Relaxed structures from a DFT study of interstitial H near the interface of SiO2 on Si0.5Ge0.5(001) strained to Si

They can include metastable forms and reference structures, such as a clean host or a free molecule. Learned potentials proposed many of the starting structures, and made any amorphous part.

A periodic cell (Ge88H13O138Si178, charge -1), relaxed in HSE06:
417
Lattice="10.8886 10.8886 0 -10.8886 10.8886 0 0.5626 0.159 30.5215" pbc="T T T"
O -8.034 8.162 0.141
O 2.854 8.159 0.15
O -2.528 2.672 0.273
O -2.522 13.563 0.273
Si 1.686 7.08 0.593
Si -6.96 9.318 0.629
Si 3.93 9.316 0.632
Si -6.493 15.048 0.639
Si 4.399 15.059 0.627
Si 1.684 17.974 0.586
Si -1.748 9.113 0.745
Si -9.579 12.11 0.694
Si 1.323 12.107 0.709
Si -1.749 20.003 0.745
Si -3.383 7.344 0.777
Si -3.609 12.43 0.774
Si 7.273 12.426 0.77
Si -1.449 14.677 0.843
Si -3.382 18.234 0.778
Si -1.458 3.782 0.858
Si 2.804 5.404 1.882
Ge -5.271 8.225 1.943
Ge 5.617 8.221 1.944
Si 2.808 16.301 1.875
Si -2.583 5.494 2.023
Ge 0.128 8.227 1.968
Si -8.092 10.867 2.008
Si 2.807 10.864 2.018
Ge 5.703 13.683 2.044
Si -2.578 16.382 2.017
Ge 0.129 19.119 1.966
Si -2.603 10.823 2.124
Si 8.28 10.822 2.125
Ge -5.182 13.679 2.052
Ge 0.107 2.622 2.168
Ge 0.117 13.524 2.162
Ge -6.683 6.773 3.318
Ge 4.204 6.769 3.319
Si 1.536 4.073 3.387
Ge -1.177 6.792 3.441
Si -9.402 9.542 3.433
Si 1.487 9.54 3.434
Ge -6.684 12.273 3.363
Ge 4.21 12.277 3.364
Si 1.542 14.97 3.385
Ge -1.176 17.681 3.439
Si -3.883 4.15 3.475
Si 6.878 9.548 3.479
Si -4.008 9.55 3.478
Si -3.877 15.039 3.474
Ge -1.258 12.163 3.557
Ge 9.622 12.156 3.566
Ge 0.179 5.388 4.848
Si -8.016 8.175 4.758
Si -2.588 8.193 4.802
Si 2.871 8.172 4.757
Si -8.009 13.651 4.798
Si 2.881 13.653 4.797
Ge -5.331 16.322 4.835
Ge 0.181 16.279 4.846
Ge 5.555 16.323 4.835
Si -2.588 19.08 4.801
Si -2.576 2.763 4.861
Ge 0.148 10.807 4.926
Ge -5.355 10.896 4.865
Ge 5.534 10.897 4.865
Si -2.571 13.652 4.858
Ge 0.147 21.694 4.929
Ge -3.913 6.817 6.229
Ge 1.571 6.801 6.222
Si -6.73 9.515 6.219
Si 4.156 9.514 6.215
Ge -9.34 12.261 6.233
Ge 1.55 12.261 6.23
Si -6.696 14.975 6.235
Si 4.191 14.975 6.236
Ge -3.913 17.705 6.23
Ge 1.572 17.691 6.223
Si -1.225 4.067 6.253
Si -1.278 9.489 6.271
Ge -3.924 12.273 6.25
Ge 6.963 12.272 6.253
Si -1.221 14.956 6.251
Si -1.279 20.375 6.272
Si -2.579 5.404 7.625
Ge -5.313 8.211 7.635
Ge 0.145 8.164 7.636
Ge 5.572 8.212 7.632
Si -8.04 10.85 7.637
Si 2.847 10.849 7.634
Si -2.578 16.291 7.624
Ge 0.144 19.051 7.637
Ge 0.153 2.74 7.665
Si 2.878 5.417 7.656
Si -2.592 10.862 7.653
Si 8.294 10.861 7.653
Ge 0.156 13.627 7.663
Ge -5.306 13.659 7.651
Ge 5.581 13.658 7.653
Si 2.877 16.305 7.656
Ge -1.236 6.767 9.038
Si 1.515 9.517 9.039
Ge -6.702 12.25 9.021
Ge 4.183 12.246 9.021
Ge -1.239 17.654 9.038
Si 1.512 20.405 9.038
Si 1.55 4.073 9.053
Ge 4.207 6.813 9.069
Si -3.932 9.539 9.054
Si 6.949 9.54 9.052
Ge -1.251 12.239 9.074
Ge 9.633 12.239 9.073
Si -3.899 14.975 9.052
Si 1.55 14.958 9.054
Si 6.988 14.975 9.051
Ge 4.208 17.698 9.068
Si -2.585 8.166 10.408
Si 8.295 8.165 10.402
Ge -5.325 10.89 10.448
Ge 0.157 5.385 10.456
Si 2.851 8.209 10.462
Ge 0.15 10.837 10.473
Ge 5.558 10.889 10.45
Si -8.001 13.633 10.454
Si -2.585 13.643 10.478
Si 2.888 13.628 10.456
Si 8.299 13.643 10.478
Ge -5.271 16.305 10.468
Ge 0.154 16.268 10.453
Ge 5.616 16.302 10.469
Si 2.848 19.093 10.457
Ge 0.144 21.725 10.469
Si -1.273 9.477 11.82
Si 9.599 9.481 11.809
Si -6.721 9.572 11.845
Si -1.224 4.068 11.875
Si 4.229 4.077 11.861
Ge -3.877 6.805 11.875
Ge 1.549 6.774 11.861
Si 4.17 9.572 11.859
Ge -9.321 12.233 11.851
Ge 1.574 12.229 11.861
Ge -3.966 12.285 11.883
Ge 6.912 12.29 11.883
Si -1.225 14.958 11.881
Si 4.229 14.958 11.864
Ge -3.879 17.696 11.879
Ge 1.545 17.658 11.855
Ge 0.089 8.12 13.232
Ge -5.317 8.236 13.193
Ge 5.576 8.235 13.207
Si -2.652 10.794 13.174
Si 8.222 10.797 13.169
Ge 0.066 19 13.207
Ge 0.18 2.719 13.25
Si -2.538 5.409 13.289
Si 2.928 5.412 13.267
Si -8.017 10.878 13.32
Si 2.88 10.882 13.341
Ge 0.184 13.609 13.252
Si -2.54 16.3 13.295
Si 2.922 16.291 13.261
Ge -5.327 13.682 13.369
Ge 5.555 13.679 13.386
Ge -1.263 12.125 14.498
Ge 9.605 12.134 14.489
Si 1.465 20.325 14.546
Si 1.602 4.058 14.637
Si 1.5 9.432 14.587
Si 1.599 14.947 14.646
Ge 4.262 17.736 14.636
Ge 4.27 6.847 14.656
Si -3.971 9.524 14.651
Si 6.916 9.536 14.663
Si -3.869 15.031 14.74
Si 7.027 15.032 14.739
Ge -1.238 6.77 14.762
Ge -6.712 12.276 14.814
Ge -1.249 17.673 14.767
Ge 4.179 12.274 14.85
Si 0.055 21.613 15.841
Si 0.067 10.714 15.864
Si -2.503 13.538 15.941
Si 2.854 8.189 16.038
Si 8.388 13.543 15.954
Si 2.794 19.055 15.979
Ge 0.265 5.375 16.076
Ge -5.068 5.707 16.122
Ge 5.837 5.712 16.139
Si -2.634 8.222 16.072
Si 8.259 8.245 16.083
Ge 0.251 16.265 16.073
Si 3.037 2.99 16.204
Ge -5.259 10.872 16.159
Ge 5.637 10.869 16.194
Si 3.017 13.881 16.232
O 1.098 0.918 16.489
O 1.083 11.773 16.584
Si -0.792 3.601 17.231
Si -0.808 14.494 17.226
Si -1.447 9.735 17.346
Si 4.248 4.584 17.369
Si 1.847 6.566 17.396
Si -6.9 9.601 17.354
Si 9.448 9.763 17.36
Si -3.556 12.044 17.39
Si 7.33 12.06 17.413
Si 4.233 15.49 17.372
Si 1.819 17.462 17.401
Si 4.042 9.616 17.462
Si 0.828 1.989 17.677
O 2.319 2.638 17.686
Si 0.799 12.892 17.721
O 2.288 13.549 17.714
Ge -3.939 7.171 17.781
Ge 6.931 7.21 17.774
O 3.062 5.593 17.898
O -2.462 10.919 17.881
O 8.442 10.951 17.895
O 3.069 16.529 17.9
H -7.807 10.568 18.029
H 3.092 10.602 18.044
H -1.246 3.998 18.575
O -5.87 14.818 18.645
H -1.251 14.905 18.568
O 1.101 7.173 18.705
O -0.892 8.925 18.656
O -4.049 12.901 18.68
O 6.799 12.934 18.669
O 5.014 14.88 18.653
O 1.09 18.068 18.72
O -0.877 19.83 18.657
Si -5.542 8.556 18.892
O 0.378 1.138 18.968
Si 5.364 8.522 19.025
O 0.319 12.112 19.049
Si -0.254 7.646 19.431
Si -4.531 14.284 19.367
Si 6.303 14.274 19.417
O -3.334 15.378 19.378
Si -0.275 18.541 19.441
O -3.361 4.468 19.467
O -1.294 6.392 19.463
O -1.318 17.294 19.464
Si -2.903 16.933 19.647
Si -2.873 6.009 19.667
O -4.955 9.856 19.724
O 4.721 7.325 19.948
O -6.113 7.532 20.043
O 6.07 9.617 19.976
Si 0.169 1.198 20.569
Si 0.052 12.123 20.639
O 0.141 8.136 20.914
O 5.81 13.948 20.891
O -4.918 13.959 20.883
O 0.089 19.003 20.94
O 0.96 2.499 21.042
O -1.537 12.061 21.005
O 9.521 12.239 21.008
O -3.129 6.359 21.243
Si -5.235 10.411 21.225
O -10.131 10.7 21.167
O 0.715 10.767 21.233
O 0.687 13.484 21.189
O -3.205 17.225 21.225
O -6.206 11.697 21.294
O 7.115 11.32 21.379
Si 4.378 7.613 21.528
Si 5.729 10.262 21.523
O 4.687 11.571 21.538
O -7.468 13.984 21.547
Si -6.311 7.678 21.648
O 3.281 13.774 21.563
O 2.913 6.991 21.827
O 4.368 9.175 21.755
O -3.822 10.861 21.836
Si 4.749 13.135 21.806
Si -6.066 13.245 21.752
Si -0.031 20.344 21.842
Si 0.071 9.43 21.876
O 1.648 15.829 21.888
O -5.958 9.213 22.046
O 9.298 9.835 21.992
Si 8.572 11.304 21.954
O 3.058 18.154 21.986
Si 1.906 3.22 22.102
O 1.473 4.785 22.142
Si -2.273 11.132 22.119
Si 1.821 14.207 22.078
O -1.503 9.713 22.159
O -5.339 6.708 22.486
O 5.46 6.808 22.455
Si -3.843 6.144 22.686
Si -3.958 17.088 22.661
H 6.343 9.67 22.751
Si 2.341 16.961 22.808
Si 2.292 5.964 22.875
O -3.988 15.53 23.148
O -3.862 4.593 23.151
O 0.82 9.134 23.263
O -5.569 13.376 23.284
O 5.223 13.481 23.323
O 0.657 20.071 23.272
O 1.718 2.483 23.527
O 8.663 11.866 23.481
O -2.151 11.849 23.552
O 1.504 13.738 23.59
O 3.479 16.166 23.636
O 3.506 5.233 23.655
O -3.14 7.005 23.865
O 1.323 17.602 23.875
O -3.213 17.889 23.864
O 1.383 6.686 23.992
Si -4.654 14.42 24.119
Si 6.237 14.436 24.118
H 1.991 2.944 24.323
H 2.003 14.116 24.317
Si 0.628 18.951 24.423
Si 0.704 8.069 24.461
O -0.83 7.766 24.786
O -0.876 18.58 24.79
Si 8.093 12.121 24.948
O -3.593 13.525 24.949
Si -2.772 12.134 25.002
O 7.242 13.501 24.968
Si 3.933 5.099 25.188
Si -2.278 7.259 25.207
O -5.559 15.192 25.215
O 5.384 15.322 25.179
Si 3.946 16.038 25.159
Si -2.341 18.117 25.201
O 7.193 10.852 25.447
O -3.703 10.866 25.45
O 1.363 19.507 25.737
O 2.74 4.21 25.84
O 1.394 8.662 25.777
O 2.789 15.116 25.835
O 4.048 17.496 25.832
O 4.08 6.548 25.869
O 9.357 12.346 25.947
O -2.154 5.858 26.027
O -1.53 12.332 26.017
O -2.226 16.719 26.035
O -2.913 8.42 26.153
O 7.954 8.399 26.161
O 5.442 8.843 26.219
O -5.434 8.857 26.219
H -8.102 10.624 26.323
Si -3.996 9.595 26.42
Si 6.881 9.587 26.409
H 2.861 10.627 26.405
O 0.779 2.673 26.667
O 0.791 13.586 26.666
Si -6.338 7.695 26.913
Si 4.568 7.668 26.927
Si -8.765 9.446 26.892
Si 2.172 9.451 26.945
Si -0.732 2.232 27.102
Si 2.044 3.558 27.133
Si -0.702 13.134 27.137
Si 2.063 14.468 27.118
O -1.515 3.62 27.453
Si -1.904 5.199 27.482
O -7.638 8.441 27.529
O -1.504 14.51 27.474
Si -1.914 16.085 27.488
O 3.267 8.4 27.56
O -3.968 10.195 27.933
O 6.905 10.188 27.926
O -7.744 13.515 27.858
O 3.144 13.524 27.854
O -5.58 15.068 27.947
O 5.31 15.065 27.93
O -5.477 6.861 28.02
O 5.445 6.86 28.04
O 1.065 20.836 28.016
O 1.625 4.751 28.124
O 1.109 9.951 28.067
O 1.639 15.667 28.102
O -0.687 6.029 28.193
O -0.685 16.927 28.168
O -3.271 5.373 28.324
O 10.323 12.063 28.331
O -5.485 12.37 28.285
O 5.399 12.369 28.289
O -0.51 12.081 28.365
O -3.259 16.238 28.37
Si -6.3 13.738 28.539
Si 4.589 13.74 28.533
Si -4.843 16.359 28.616
Si 6.035 16.365 28.591
Si 11.009 10.767 29.038
Si -4.717 11.137 29.01
Si 6.167 11.131 29.006
Si 0.586 16.432 29.049
Si 0.585 5.532 29.069
Si 0.144 10.768 29.07
O -0.969 9.755 29.691
O 9.916 9.754 29.691
O 1.416 6.715 29.793
O -5.78 10.229 29.833
O 5.103 10.229 29.835
O 1.41 17.613 29.786
H -3.109 7.25 29.871
H -3.109 18.146 29.871
O -3.631 11.806 29.992
O 7.255 11.798 29.99
O 0.004 4.493 30.146
O -6.466 14.053 30.12
O 4.418 14.065 30.112
O 0.002 15.387 30.122
H 2.488 2.283 30.25
O 5.768 5.403 30.22
H 2.495 13.139 30.234
O 5.771 16.297 30.198
O -9.929 11.239 30.333
O 0.952 11.219 30.392
